Relaxed surfaces of Zr3Ta2N4 (P63/mmc)

Miller indices refer to the conventional cell with roughly a = 3.1 Å, c = 25.8 Å. A slab's termination, or an adsorbate's site, needn't be the most stable one. Unless it was free, the lattice is the bulk crystal's, which may come from another functional.

A (10-11) slab (32 N, 16 Ta and 24 Zr atoms), relaxed in PBEsol with the first 42 atoms held:
72
Lattice="3.1449 0 0 1.5724 25.8878 0 0 0 29.8964" pbc="T T F"
Zr 1.572 3.232 11.729
N 1.572 22.954 11.99
Zr 3.145 16.128 12.181
Zr 1.572 8.614 12.299
N 3.145 1.787 12.489
Ta 1.572 13.509 12.817
Zr 3.145 21.51 12.75
Zr 3.145 5.827 12.917
N 1.572 17.334 13.221
Ta 1.572 0.517 13.268
N 3.145 9.867 13.344
N 1.572 20.112 13.515
N 1.572 4.343 13.673
N 3.145 14.588 13.844
Ta 1.572 23.938 13.92
N 1.572 7.121 13.967
Zr 3.145 18.628 14.271
Zr 3.145 2.945 14.438
Ta 1.572 10.946 14.371
N 3.145 22.668 14.698
Zr 1.572 15.841 14.889
Zr 3.145 8.327 15.007
N 1.572 1.501 15.198
Ta 3.145 13.223 15.525
Zr 1.572 21.223 15.459
Zr 1.572 5.541 15.625
N 3.145 17.048 15.93
Ta 3.145 0.231 15.976
N 1.572 9.581 16.053
N 3.145 19.826 16.224
N 3.145 4.056 16.381
N 1.572 14.301 16.552
Ta 3.145 23.651 16.628
N 3.145 6.834 16.675
Zr 1.572 18.341 16.98
Zr 1.572 2.659 17.146
Ta 3.145 10.659 17.08
N 1.572 22.381 17.407
Zr 3.145 15.555 17.598
Zr 1.572 8.041 17.716
N 3.145 1.214 17.906
Zr 3.145 20.937 18.167
Zr 3.145 6.347 7.673
N 1.572 4.869 8.182
N 1.572 7.7 8.463
Zr 3.145 3.517 9.072
Zr 3.145 8.836 9.61
N 1.572 2.01 9.695
Zr 1.572 6.102 10.199
Ta 3.145 13.764 10.453
Ta 3.145 0.88 10.621
N 1.572 10.114 10.565
N 3.145 4.622 10.931
N 1.572 14.951 11.044
N 3.145 7.409 11.227
Ta 3.145 24.293 11.465
Ta 3.145 11.172 11.588
Ta 1.572 12.996 18.309
Ta 3.145 25.763 18.432
N 1.572 16.759 18.669
N 3.145 9.217 18.852
N 1.572 19.547 18.965
N 3.145 14.055 19.331
Ta 1.572 23.288 19.276
Ta 1.572 10.405 19.444
Zr 3.145 18.067 19.698
N 3.145 22.158 20.202
Zr 1.572 15.332 20.286
Zr 1.572 20.651 20.824
N 3.145 16.469 21.434
N 3.145 19.299 21.714
Zr 1.572 17.822 22.224

A (10-13) slab (32 N, 16 Ta and 24 Zr atoms), relaxed in PBEsol:
72
Lattice="3.1449 0 0 1.5724 27.0096 0 0 0 29.2979" pbc="T T F"
N 1.572 6.937 7.812
Zr 3.145 7.901 8.767
Zr 1.572 5.204 8.946
N 3.145 3.638 9.226
Zr 1.572 2.179 9.859
N 1.572 9.009 10.053
N 3.145 0.599 10.192
N 3.145 6.28 10.155
Ta 3.145 12.578 10.551
Ta 3.145 26.313 10.85
Ta 1.572 23.774 11.102
Ta 3.145 9.907 11.193
N 3.145 22.383 11.217
N 1.572 13.615 11.34
Zr 3.145 4.443 11.511
Zr 1.572 7.238 11.47
Zr 1.572 20.838 11.753
N 1.572 2.856 11.918
N 3.145 19.232 12.072
Zr 3.145 1.366 12.443
Zr 3.145 14.685 12.57
Zr 1.572 17.719 12.597
N 3.145 8.3 12.681
N 1.572 5.446 12.83
Ta 1.572 11.943 12.915
N 3.145 26.799 12.862
Ta 1.572 25.409 13.36
Ta 3.145 22.854 13.477
Ta 1.572 9.201 13.84
N 1.572 15.749 13.829
N 1.572 21.439 13.831
N 3.145 12.929 14.005
Zr 3.145 6.434 14.084
Zr 1.572 3.644 14.167
Zr 3.145 19.882 14.281
N 3.145 2.052 14.595
N 1.572 18.366 14.703
Zr 1.572 0.537 15.017
Zr 3.145 16.775 15.131
Zr 1.572 13.984 15.214
N 1.572 7.49 15.293
N 3.145 4.67 15.469
Ta 3.145 11.218 15.458
N 1.572 25.989 15.467
Ta 3.145 24.574 15.821
Ta 1.572 22.019 15.938
Ta 3.145 8.475 16.383
N 3.145 20.629 16.436
N 3.145 14.972 16.468
N 1.572 12.119 16.617
Zr 3.145 2.699 16.7
Zr 1.572 5.733 16.728
Zr 1.572 19.053 16.855
N 1.572 1.186 17.226
N 3.145 17.563 17.38
Zr 1.572 26.59 17.545
Zr 3.145 13.18 17.828
Zr 1.572 15.976 17.787
N 3.145 6.803 17.957
Ta 1.572 10.511 18.105
N 3.145 25.045 18.081
Ta 1.572 23.654 18.196
Ta 3.145 21.115 18.448
Ta 1.572 7.841 18.747
N 1.572 14.138 19.143
N 1.572 19.82 19.106
N 3.145 11.409 19.245
Zr 3.145 18.239 19.439
N 1.572 16.78 20.072
Zr 3.145 15.215 20.352
Zr 1.572 12.517 20.531
N 3.145 13.482 21.486

A (10-10) slab (32 N, 16 Ta and 24 Zr atoms), relaxed in PBEsol:
72
Lattice="3.1449 0 0 0 25.7441 0 0 0 25.8942" pbc="T T F"
Zr 0 6.322 7.601
N 0 10.737 7.675
N 0 15.381 7.712
N 1.572 7.726 8.249
N 1.572 4.933 8.308
Zr 1.572 16.568 8.413
Ta 1.572 11.618 8.465
Zr 1.572 22.159 8.594
Ta 1.572 1.024 8.717
Zr 0 9.044 9.05
Ta 0 14.13 9.208
Zr 0 3.726 9.265
N 0 17.96 9.264
N 0 20.82 9.279
Ta 0 24.631 9.571
N 1.572 10.429 10.129
N 1.572 15.28 10.142
Zr 1.572 19.366 10.108
Zr 1.572 6.378 10.192
N 1.572 2.35 10.282
N 1.572 23.409 10.365
N 0 7.819 11.021
N 0 4.99 11.097
Ta 0 11.707 11.103
Zr 0 16.637 11.099
Zr 0 22.021 11.227
Ta 0 1.157 11.255
Zr 1.572 9.11 11.909
Zr 1.572 3.708 12.05
Ta 1.572 14.088 11.981
N 1.572 17.949 12.005
N 1.572 20.704 12.097
Ta 1.572 24.528 12.202
N 0 10.45 12.823
N 0 15.26 12.885
Zr 0 19.305 12.94
N 0 2.388 13.009
Zr 0 6.433 12.954
N 0 23.322 13.071
Ta 1.572 11.656 13.692
N 1.572 7.832 13.797
Zr 1.572 16.58 13.844
Ta 1.572 1.216 13.913
N 1.572 5.077 13.889
Zr 1.572 21.982 13.985
Ta 0 14.029 14.639
Zr 0 9.149 14.667
Zr 0 3.765 14.795
N 0 17.862 14.798
Ta 0 24.579 14.791
N 0 20.691 14.873
N 1.572 10.537 15.529
N 1.572 15.222 15.612
Zr 1.572 19.25 15.703
N 1.572 2.408 15.753
Zr 1.572 6.494 15.787
N 1.572 23.301 15.765
Ta 0 11.759 16.323
N 0 5.088 16.63
N 0 7.948 16.615
Zr 0 16.598 16.629
Ta 0 1.258 16.686
Zr 0 21.916 16.844
Ta 1.572 13.896 17.177
Zr 1.572 9.287 17.3
Ta 1.572 24.49 17.429
Zr 1.572 3.696 17.481
N 1.572 17.805 17.586
N 1.572 20.598 17.646
N 0 2.509 18.182
N 0 23.609 18.22
Zr 0 19.194 18.293

A (10-12) slab (32 N, 16 Ta and 24 Zr atoms), relaxed in PBEsol with the first 42 atoms held:
72
Lattice="3.1449 0 0 0 26.314 0 0 0 29.81" pbc="T T F"
N 0 1.195 11.988
N 1.572 14.352 11.988
Ta 0 10.675 12.138
N 0 19.881 12.23
Zr 1.572 8.004 12.501
Ta 1.572 26.165 12.632
Zr 0 5.169 12.829
Zr 1.572 18.326 12.829
Ta 0 23.644 13.026
Zr 0 15.491 13.157
N 1.572 3.615 13.428
Ta 1.572 12.82 13.52
N 0 9.143 13.67
N 1.572 22.301 13.67
Zr 0 2.146 14.045
N 1.572 6.348 14.006
N 1.572 16.584 14.316
Zr 0 20.786 14.277
N 1.572 0.631 14.653
N 0 13.788 14.653
Ta 1.572 10.111 14.803
N 1.572 19.317 14.895
Zr 0 7.441 15.166
Ta 0 25.602 15.296
Zr 1.572 4.605 15.494
Zr 0 17.762 15.494
Ta 1.572 23.08 15.691
Zr 1.572 14.927 15.822
N 0 3.051 16.093
Ta 0 12.257 16.185
N 1.572 8.58 16.335
N 0 21.737 16.335
Zr 1.572 1.582 16.71
N 0 5.784 16.671
Zr 1.572 20.222 16.942
N 0 16.02 16.981
N 0 0.067 17.317
N 1.572 13.224 17.317
Ta 0 9.547 17.467
N 0 18.753 17.559
Zr 1.572 6.877 17.83
Ta 1.572 25.038 17.961
Zr 0 6.271 7.684
N 1.572 4.742 8.029
N 1.572 7.533 8.617
Zr 0 3.299 8.767
N 1.572 1.73 9.225
Zr 0 8.55 9.878
Ta 0 0.506 10.029
Zr 1.572 5.747 10.161
Ta 1.572 24.273 10.594
N 0 4.187 10.732
N 0 22.891 10.89
N 1.572 9.706 10.982
Ta 0 13.303 11.193
N 0 6.936 11.317
Zr 1.572 2.707 11.38
Zr 1.572 21.434 11.665
Zr 1.572 17.198 18.163
Ta 0 22.473 18.297
Zr 0 14.377 18.458
Ta 1.572 11.749 18.929
N 0 7.925 19.084
N 1.572 21.208 19.075
Zr 0 19.629 19.558
N 1.572 15.48 19.665
Ta 1.572 9.054 19.785
N 0 12.725 20.014
N 1.572 18.226 20.332
Zr 0 16.673 20.767
Zr 1.572 13.983 21.185
N 0 15.031 22.044

A (10-15) slab (40 N, 20 Ta and 30 Zr atoms), relaxed in PBEsol:
90
Lattice="3.1449 0 0 1.5724 29.1239 0 0 0 27.7375" pbc="T T F"
N 1.572 6.202 7.592
N 3.145 9.225 8.221
N 3.145 2.72 8.503
Zr 1.572 4.332 8.492
Zr 3.145 7.111 8.533
Zr 1.572 1.166 8.851
N 1.572 28.662 8.909
Ta 1.572 12.78 9.06
N 3.145 23.299 9.095
Ta 1.572 9.832 9.248
Zr 3.145 15.538 9.205
Ta 1.572 24.68 9.211
N 3.145 20.038 9.371
Zr 1.572 21.678 9.364
Ta 3.145 27.257 9.37
Zr 1.572 18.452 9.625
N 3.145 5.223 9.835
N 3.145 13.451 10.207
N 1.572 7.997 10.288
N 1.572 16.253 10.531
Zr 3.145 3.124 10.855
N 1.572 1.473 10.984
Zr 1.572 5.955 11.247
Zr 1.572 29.016 11.241
Ta 3.145 11.505 11.335
Ta 3.145 23.367 11.4
N 1.572 21.906 11.531
N 3.145 27.402 11.451
Zr 1.572 14.25 11.593
Ta 3.145 8.629 11.726
Zr 3.145 20.295 11.662
Ta 1.572 25.927 11.684
N 1.572 18.707 11.827
Zr 3.145 17.045 11.986
N 1.572 3.938 12.29
N 1.572 12.221 12.617
N 3.145 6.72 12.697
N 3.145 14.976 13.022
Zr 1.572 1.861 13.272
N 3.145 0.226 13.472
Zr 3.145 4.69 13.677
Ta 1.572 10.298 13.685
Ta 1.572 22.106 13.709
Zr 3.145 27.778 13.668
N 1.572 26.136 13.845
N 3.145 20.651 13.893
Ta 3.145 24.681 14.029
Ta 1.572 7.365 14.052
Zr 3.145 12.973 14.061
Zr 1.572 19.009 14.069
N 3.145 17.437 14.265
Zr 1.572 15.802 14.465
N 3.145 2.686 14.716
N 3.145 10.942 15.04
N 1.572 5.441 15.121
N 1.572 13.725 15.447
Zr 3.145 0.618 15.752
N 3.145 28.08 15.91
Ta 3.145 9.033 16.012
Zr 1.572 3.413 16.145
Ta 3.145 20.859 16.053
Zr 1.572 26.492 16.075
N 3.145 24.881 16.206
N 1.572 19.385 16.286
Ta 1.572 23.419 16.337
Ta 3.145 6.157 16.402
Zr 1.572 11.707 16.491
Zr 3.145 17.771 16.496
N 1.572 16.19 16.753
Zr 3.145 14.539 16.882
N 1.572 1.41 17.207
N 1.572 9.665 17.449
N 3.145 4.211 17.53
N 3.145 12.44 17.903
Zr 3.145 28.335 18.113
Ta 1.572 19.529 18.367
Zr 3.145 25.109 18.373
N 1.572 26.749 18.366
Zr 3.145 2.125 18.532
Ta 1.572 7.83 18.489
Ta 3.145 22.106 18.526
N 1.572 23.488 18.643
Ta 1.572 4.883 18.678
N 3.145 18.124 18.828
Zr 1.572 16.497 18.886
Zr 3.145 10.552 19.204
Zr 1.572 13.331 19.246
N 3.145 14.942 19.235
N 3.145 8.438 19.516
N 1.572 11.461 20.145

A (21-30) slab (80 N, 40 Ta and 60 Zr atoms), relaxed in PBEsol:
180
Lattice="8.3206 0 0 0 25.7441 0 0 0 27.3529" pbc="T T F"
Zr 0.306 6.436 7.676
N 1.85 4.949 7.933
N 1.85 7.923 7.933
Zr 3.568 3.683 8.347
Zr 3.568 9.189 8.347
N 5.325 2.272 8.648
N 5.325 10.6 8.648
Zr 5.621 6.436 8.695
N 7.276 5.062 8.845
N 7.276 7.81 8.845
Ta 6.964 1.192 9.163
Ta 6.964 11.68 9.163
Zr 0.674 3.778 9.286
Zr 0.674 9.094 9.286
Zr 2.49 6.436 9.522
Ta 0.585 13.991 9.55
Ta 0.585 24.625 9.55
N 2.463 2.419 9.565
N 2.463 10.453 9.565
N 2.231 15.171 9.563
N 2.231 23.446 9.563
N 4.253 5.043 9.881
N 4.253 7.829 9.881
Zr 4.045 16.511 9.945
Zr 4.045 22.105 9.945
Ta 4.18 1.287 10.112
Ta 4.18 11.585 10.112
Zr 6.082 3.799 10.203
Zr 6.082 9.073 10.203
N 5.737 17.853 10.199
N 5.737 20.763 10.199
Ta 5.954 13.887 10.471
N 7.625 15.176 10.517
Zr 7.25 19.308 10.472
N 7.625 23.44 10.517
Ta 5.954 24.73 10.471
N 7.783 2.388 10.642
N 7.783 10.485 10.642
Zr 7.864 6.436 10.681
Ta 1.282 1.259 10.916
Ta 1.282 11.613 10.916
Zr 1.122 16.503 10.914
Zr 1.122 22.113 10.914
N 1.287 5.046 10.964
N 1.287 7.826 10.964
N 2.904 17.814 11.127
N 2.904 20.802 11.127
Ta 2.975 14.021 11.235
Ta 2.975 24.595 11.235
Zr 3.067 3.768 11.358
Zr 3.067 9.104 11.358
Zr 4.578 19.308 11.471
N 4.693 15.222 11.569
N 4.693 23.394 11.569
N 4.835 2.438 11.709
Zr 4.861 6.436 11.675
N 4.835 10.434 11.709
Zr 6.467 16.57 11.786
Zr 6.467 22.046 11.786
Ta 6.571 1.226 12.031
N 6.63 5.057 12.044
N 6.63 7.815 12.044
Ta 6.571 11.646 12.031
N 8.198 17.942 12.128
N 8.198 20.674 12.128
Zr 0.065 3.74 12.345
Zr 0.065 9.132 12.345
Ta 0.006 14.045 12.391
Zr 1.665 19.308 12.41
Ta 0.006 24.571 12.391
N 1.741 15.257 12.603
N 1.741 23.359 12.603
N 1.839 2.397 12.7
Zr 1.919 6.436 12.741
N 1.839 10.475 12.7
Zr 3.505 16.605 12.937
Zr 3.505 22.011 12.937
Ta 3.583 1.196 13.064
N 3.669 5.074 13.103
N 3.669 7.798 13.103
Ta 3.583 11.676 13.064
N 5.248 17.914 13.248
N 5.248 20.702 13.248
Zr 5.448 3.79 13.417
Zr 5.448 9.082 13.417
Ta 5.316 14.081 13.352
Ta 5.316 24.536 13.352
Zr 6.998 19.308 13.535
N 7.054 15.296 13.629
N 7.054 23.32 13.629
N 7.21 2.424 13.724
N 7.21 10.448 13.724
Zr 7.265 6.436 13.818
Zr 0.495 16.662 13.936
Zr 0.495 21.954 13.936
Ta 0.627 1.209 14.001
Ta 0.627 11.663 14.001
N 0.695 5.042 14.105
N 0.695 7.83 14.105
Ta 2.36 14.069 14.289
N 2.275 17.946 14.25
N 2.275 20.67 14.25
Ta 2.36 24.548 14.289
Zr 2.438 3.733 14.416
Zr 2.438 9.139 14.416
Zr 4.025 19.308 14.612
N 4.203 2.385 14.749
N 4.203 10.487 14.749
N 4.104 15.269 14.653
N 4.104 23.347 14.653
Zr 4.279 6.436 14.942
Ta 5.937 1.173 14.962
Ta 5.937 11.699 14.962
Zr 5.878 16.612 15.008
Zr 5.878 22.004 15.008
N 6.066 5.07 15.225
N 6.066 7.802 15.225
Ta 7.693 14.099 15.322
N 7.634 17.929 15.309
N 7.634 20.687 15.309
Ta 7.693 24.518 15.322
Zr 7.797 3.698 15.567
Zr 7.797 9.174 15.567
N 1.108 15.31 15.644
N 1.108 23.306 15.644
Zr 1.083 19.308 15.678
N 1.251 2.35 15.784
N 1.251 10.522 15.784
Zr 1.365 6.436 15.882
Zr 2.876 16.641 15.995
Zr 2.876 21.976 15.995
Ta 2.969 1.149 16.118
Ta 2.969 11.723 16.118
N 3.039 4.942 16.225
N 3.039 7.93 16.225
Zr 4.821 3.631 16.439
Zr 4.821 9.241 16.439
Ta 4.661 14.131 16.437
N 4.656 17.918 16.389
N 4.656 20.698 16.389
Ta 4.661 24.485 16.437
N 6.48 15.26 16.711
Zr 6.4 19.308 16.672
N 6.48 23.357 16.711
N 6.639 2.304 16.836
N 6.639 10.568 16.836
Ta 8.31 1.015 16.882
Zr 7.014 6.436 16.881
Ta 8.31 11.857 16.882
Zr 8.182 16.671 17.15
Zr 8.182 21.945 17.15
N 0.206 4.981 17.154
N 0.206 7.891 17.154
Ta 1.763 14.159 17.241
Ta 1.763 24.457 17.241
Zr 1.899 3.639 17.408
Zr 1.899 9.233 17.408
N 1.69 17.915 17.472
N 1.69 20.701 17.472
Ta 5.358 1.119 17.803
N 3.712 2.299 17.79
N 3.712 10.574 17.79
Ta 5.358 11.753 17.803
N 3.48 15.291 17.788
Zr 3.453 19.308 17.831
N 3.48 23.325 17.788
Zr 5.269 16.65 18.066
Zr 5.269 21.966 18.066
Ta 7.3 14.064 18.189
Ta 7.3 24.552 18.189
N 6.988 17.934 18.507
N 6.988 20.682 18.507
N 0.618 15.144 18.705
Zr 0.323 19.308 18.658
N 0.618 23.472 18.705
Zr 2.375 16.555 19.005
Zr 2.375 22.061 19.005
N 4.093 17.821 19.42
N 4.093 20.795 19.42
Zr 5.637 19.308 19.677

A (10-17) slab (40 N, 20 Ta and 30 Zr atoms), relaxed in PBEsol:
90
Lattice="3.1449 0 0 1.5724 32.0348 0 0 0 25.3072" pbc="T T F"
Zr 1.572 4.483 7.616
N 3.145 11.995 7.655
N 3.145 18.847 7.701
Zr 1.572 17.232 7.819
N 3.145 22.136 7.928
Zr 1.572 20.472 7.955
Ta 1.572 23.496 8.246
N 1.572 2.469 8.276
Ta 3.145 10.223 8.33
N 1.572 15.109 8.3
Ta 3.145 7.101 8.468
N 1.572 27.52 8.551
Zr 1.572 13.048 8.71
N 1.572 30.742 8.664
Ta 3.145 26.052 8.783
Zr 3.145 29.143 8.763
Zr 1.572 0.327 8.91
N 3.145 5.122 9.051
Zr 3.145 2.971 9.714
N 1.572 10.59 9.655
Zr 3.145 15.557 9.828
N 1.572 17.223 9.989
Zr 3.145 18.793 10.021
N 1.572 20.409 10.137
Ta 3.145 21.858 10.217
N 3.145 13.323 10.348
N 3.145 0.857 10.411
Ta 1.572 8.488 10.438
Ta 1.572 5.513 10.526
Ta 1.572 24.365 10.856
N 3.145 25.861 10.866
Zr 1.572 27.495 10.909
N 3.145 29.097 10.929
Zr 3.145 11.225 11.118
Zr 1.572 30.731 11.069
N 1.572 3.52 11.284
N 3.145 9.03 11.829
Zr 1.572 1.361 11.94
Zr 1.572 13.891 11.998
N 3.145 15.526 12.14
Zr 1.572 17.111 12.197
N 3.145 18.771 12.28
Ta 1.572 20.246 12.322
Ta 3.145 6.982 12.597
N 1.572 11.723 12.649
Ta 3.145 3.982 12.71
N 3.145 31.275 12.658
Ta 3.145 22.752 12.985
N 1.572 24.228 13.027
Zr 3.145 25.887 13.111
N 1.572 27.472 13.167
Zr 3.145 29.107 13.309
Zr 1.572 9.603 13.367
N 3.145 1.934 13.478
N 1.572 7.443 14.023
Zr 3.145 12.268 14.238
Zr 1.572 31.773 14.189
N 1.572 13.901 14.378
Zr 3.145 15.503 14.398
N 1.572 17.137 14.441
Ta 3.145 18.633 14.452
Ta 1.572 5.45 14.781
Ta 1.572 2.475 14.869
N 3.145 10.107 14.896
N 1.572 29.675 14.959
Ta 1.572 21.14 15.09
N 3.145 22.589 15.17
Zr 1.572 24.205 15.287
N 3.145 25.776 15.318
Zr 1.572 27.441 15.48
Zr 3.145 7.992 15.593
N 1.572 0.374 15.652
N 3.145 5.842 16.256
Zr 1.572 10.637 16.397
Zr 1.572 13.856 16.545
Ta 1.572 16.946 16.524
N 3.145 12.257 16.644
Zr 3.145 29.95 16.597
Ta 3.145 3.862 16.839
N 3.145 15.478 16.756
Ta 3.145 0.74 16.977
N 1.572 8.494 17.031
N 3.145 27.89 17.007
Ta 3.145 19.503 17.062
N 1.572 20.862 17.379
Zr 3.145 22.527 17.353
Zr 3.145 25.766 17.489
N 1.572 24.152 17.606
Zr 1.572 6.48 17.691
N 1.572 31.004 17.653
